Relaxed structures: AlSb/In0.375Al0.625Sb on In0.3125Ga0.6875Sb(001)

Each layer is strained to the substrate's lattice, and an alloy is one quasirandom cell.

A superlattice of the two layers (Al39In9Sb48), relaxed in r2SCAN:
96
Lattice="8.8247 0 0 0 8.8247 0 0 0 37.3464" pbc="T T T"
Al 0 4.447 0.729
Al 0 8.788 0.723
Al 4.412 8.788 0.732
Al 4.412 4.451 0.764
Sb 2.197 4.435 2.269
Sb 6.627 4.435 2.269
Sb 2.203 8.801 2.255
Sb 6.621 8.801 2.255
Al 2.203 2.203 3.765
Al 6.622 2.203 3.765
Al 2.203 6.621 3.807
Al 6.622 6.621 3.807
Sb 0 2.204 5.298
Sb 4.412 2.205 5.293
Sb 0 6.621 5.327
Sb 4.412 6.619 5.321
Al 0 0.006 6.835
Al 4.412 0.005 6.833
Al 0 4.407 6.834
Al 4.412 4.407 6.832
Sb 2.206 0.002 8.356
Sb 6.619 0.002 8.356
Sb 2.206 4.41 8.358
Sb 6.618 4.41 8.358
Al 2.205 2.204 9.88
Al 6.62 2.204 9.88
Al 2.205 6.62 9.881
Al 6.62 6.62 9.881
Sb 0 2.205 11.403
Sb 4.412 2.199 11.394
Sb 0 6.62 11.412
Sb 4.412 6.625 11.403
Al 0 0.006 12.936
Al 4.412 0.006 12.933
Al 0 4.407 12.929
Al 4.412 4.406 12.903
Sb 2.221 4.401 14.434
Sb 6.603 4.401 14.434
Sb 2.207 0.012 14.462
Sb 6.618 0.012 14.462
Al 2.22 6.608 15.947
Al 6.605 6.608 15.947
Al 2.221 2.218 15.994
Al 6.603 2.218 15.994
Sb 0 6.543 17.421
Sb 0 2.283 17.49
Sb 4.412 6.619 17.483
Sb 4.412 2.204 17.554
Al 0 4.445 19.05
Al 4.412 4.443 19.043
In 0 8.798 19.095
Al 4.412 8.792 19.051
Sb 2.21 4.503 20.562
Sb 6.615 4.503 20.562
Sb 2.313 8.737 20.676
Sb 6.511 8.737 20.676
In 2.243 2.242 22.227
In 6.582 2.242 22.227
Al 2.238 6.584 22.236
Al 6.587 6.584 22.236
Sb 0 6.611 23.71
Sb 4.412 6.516 23.815
Sb 0 2.203 23.865
Sb 4.412 2.3 23.973
In 0 4.449 25.503
Al 4.412 4.447 25.506
In 0 8.779 25.499
In 4.412 8.783 25.498
Sb 2.3 4.425 27.123
Sb 6.525 4.425 27.123
Sb 2.207 8.816 27.22
Sb 6.618 8.816 27.22
Al 2.235 2.237 28.682
Al 6.589 2.237 28.682
Al 2.236 6.591 28.678
Al 6.589 6.591 28.678
Sb 0 6.517 30.127
Sb 0 2.306 30.166
Sb 4.412 6.616 30.232
Sb 4.412 2.21 30.269
In 0 8.802 31.75
Al 0 4.437 31.774
Al 4.412 4.436 31.782
Al 4.412 8.801 31.777
Sb 2.204 4.498 33.297
Sb 6.62 4.498 33.297
Sb 2.286 8.741 33.369
Sb 6.539 8.741 33.369
In 2.221 2.226 34.944
In 6.604 2.226 34.944
Al 2.218 6.6 34.949
Al 6.607 6.6 34.949
Sb 0 6.615 36.476
Sb 4.412 6.601 36.505
Sb 0 2.207 36.634
Sb 4.412 2.22 36.667
